Relaxed structures from a DFT study of Cr on Si's site in SiO2 (P3221)

They can include metastable forms, forms that only their symmetry keeps from distorting, and reference structures, such as a clean host or a free molecule. Many lattices were held, and may come from another functional. Learned potentials proposed many of the starting structures, and made any amorphous part.

A supercell with the defect (1 Cr, 96 O and 47 Si atoms, charge +1, net moment 1 μB), relaxed in HSE06:
144
Lattice="-12.2981 4.2602 0 -2.4596 -12.7805 0 7.3788 4.2602 10.8321" pbc="T T T"
Cr -13.438 -6.236 0
Si -3.627 -6.232 0.012
Si -10.992 -2.005 0.007
Si -1.159 -2 0.005
Si -8.53 2.239 0.011
O -4.615 -10.286 0.624
O -11.885 -6.003 0.584
O -7.056 -6.016 0.646
O -2.155 -6.03 0.628
O -4.617 -1.763 0.638
O -11.999 2.517 0.645
O -9.541 -1.759 0.653
O -7.078 2.493 0.651
O -2.174 -11.023 1.217
O -9.494 -6.794 1.165
O -4.607 -6.75 1.181
O -12.002 -2.518 1.159
O -7.076 -2.497 1.157
O -2.16 -2.496 1.167
O -9.544 1.754 1.164
O -4.611 1.765 1.156
Si -3.697 -10.771 1.844
Si -6.067 -6.516 1.821
Si -1.158 -6.521 1.801
Si -8.526 -2.253 1.807
Si -3.623 -2.266 1.804
Si -11.002 1.996 1.804
Si -6.067 1.995 1.808
Si -10.912 -6.543 1.851
O -11.543 -7.89 2.427
O -1.678 -7.914 2.433
O -4.138 -3.649 2.448
O 0.77 -3.641 2.445
O -6.583 -7.903 2.454
O -9.041 -3.638 2.452
O -6.578 0.614 2.455
O -1.703 0.615 2.462
O -3.563 -9.643 2.969
O -10.91 -5.388 2.956
O -6.012 -5.4 2.983
O -1.091 -5.409 2.966
O -3.564 -1.152 2.973
O -8.456 -1.139 2.972
O 1.368 -1.137 2.96
O -6 3.119 2.963
Si -7.524 -8.524 3.61
Si -2.608 -8.507 3.613
Si -5.071 -4.257 3.617
Si -0.155 -4.265 3.611
Si -9.968 -4.244 3.619
Si -7.519 0.001 3.614
Si -2.636 -0.019 3.631
Si -9.999 4.257 3.614
O -8.473 -7.383 4.24
O -3.54 -7.363 4.244
O 1.371 1.146 4.247
O -10.914 -3.118 4.263
O -6.005 -3.113 4.26
O -1.09 -3.128 4.262
O -8.457 1.145 4.252
O -3.56 1.133 4.267
O -1.679 -9.143 4.764
O -9.048 -4.886 4.774
O -4.139 -4.87 4.784
O 0.789 -4.88 4.766
O -6.59 -0.612 4.785
O -1.678 -0.626 4.774
O -9.041 3.648 4.756
O -4.136 3.638 4.777
Si -8.537 -6.274 5.411
Si -3.612 -6.253 5.414
Si 1.305 -6.255 5.421
Si -6.069 -1.995 5.419
Si -1.146 -2.004 5.416
Si -8.528 2.266 5.408
Si -3.618 2.258 5.425
Si 1.301 2.259 5.418
O 0.313 -1.753 6.049
O -7.08 -6.042 6.054
O -2.159 -6.014 6.061
O -4.614 -1.76 6.07
O -9.539 -1.749 6.076
O -7.073 2.508 6.056
O -2.159 2.493 6.062
O 2.759 2.499 6.054
O -4.614 -6.776 6.569
O 0.3 -6.759 6.577
O -7.07 -2.491 6.589
O -2.143 -2.492 6.589
O 2.772 -2.488 6.577
O -4.617 1.762 6.592
O 0.298 1.755 6.574
O -7.083 6.007 6.568
Si -6.074 -6.555 7.202
Si -1.155 -6.519 7.22
Si -8.532 -2.269 7.219
Si -3.599 -2.251 7.22
Si 1.311 -2.252 7.216
Si -6.073 2.022 7.219
Si -1.155 1.997 7.225
Si 3.762 1.994 7.215
O -1.676 -7.898 7.863
O -9.039 -3.646 7.873
O -4.11 -3.644 7.865
O 0.797 -3.64 7.851
O -6.6 0.634 7.873
O -1.674 0.615 7.873
O 3.239 0.616 7.86
O -4.133 4.859 7.866
O -5.996 -5.426 8.366
O -1.086 -5.396 8.379
O 3.849 -5.422 8.409
O -3.549 -1.148 8.4
O 1.373 -1.143 8.386
O -6.018 3.123 8.393
O -1.085 3.118 8.384
O 3.84 3.113 8.376
Si 2.311 -8.53 9.023
Si -5.018 -4.33 8.987
Si -0.139 -4.259 9.01
Si -2.603 -0.003 9.035
Si 2.302 0.009 9.024
Si -7.595 0.057 8.983
Si -5.071 4.257 9.036
Si -0.148 4.259 9.024
O -5.999 -3.139 9.62
O 1.374 -7.385 9.66
O -1.07 -3.117 9.663
O 3.782 -3.097 9.669
O -3.549 1.126 9.685
O 1.364 1.151 9.66
O -5.999 5.405 9.675
O -1.089 5.403 9.665
O -4.135 -4.885 10.203
O 0.799 -4.879 10.171
O -1.679 -0.629 10.203
O 3.237 -0.597 10.195
O -6.637 -0.516 10.247
O -4.138 3.633 10.194
O 5.709 3.646 10.191
O 0.786 3.651 10.19
Si 1.294 -6.265 10.813
Si -1.122 -2.003 10.824
Si 1.304 2.265 10.827
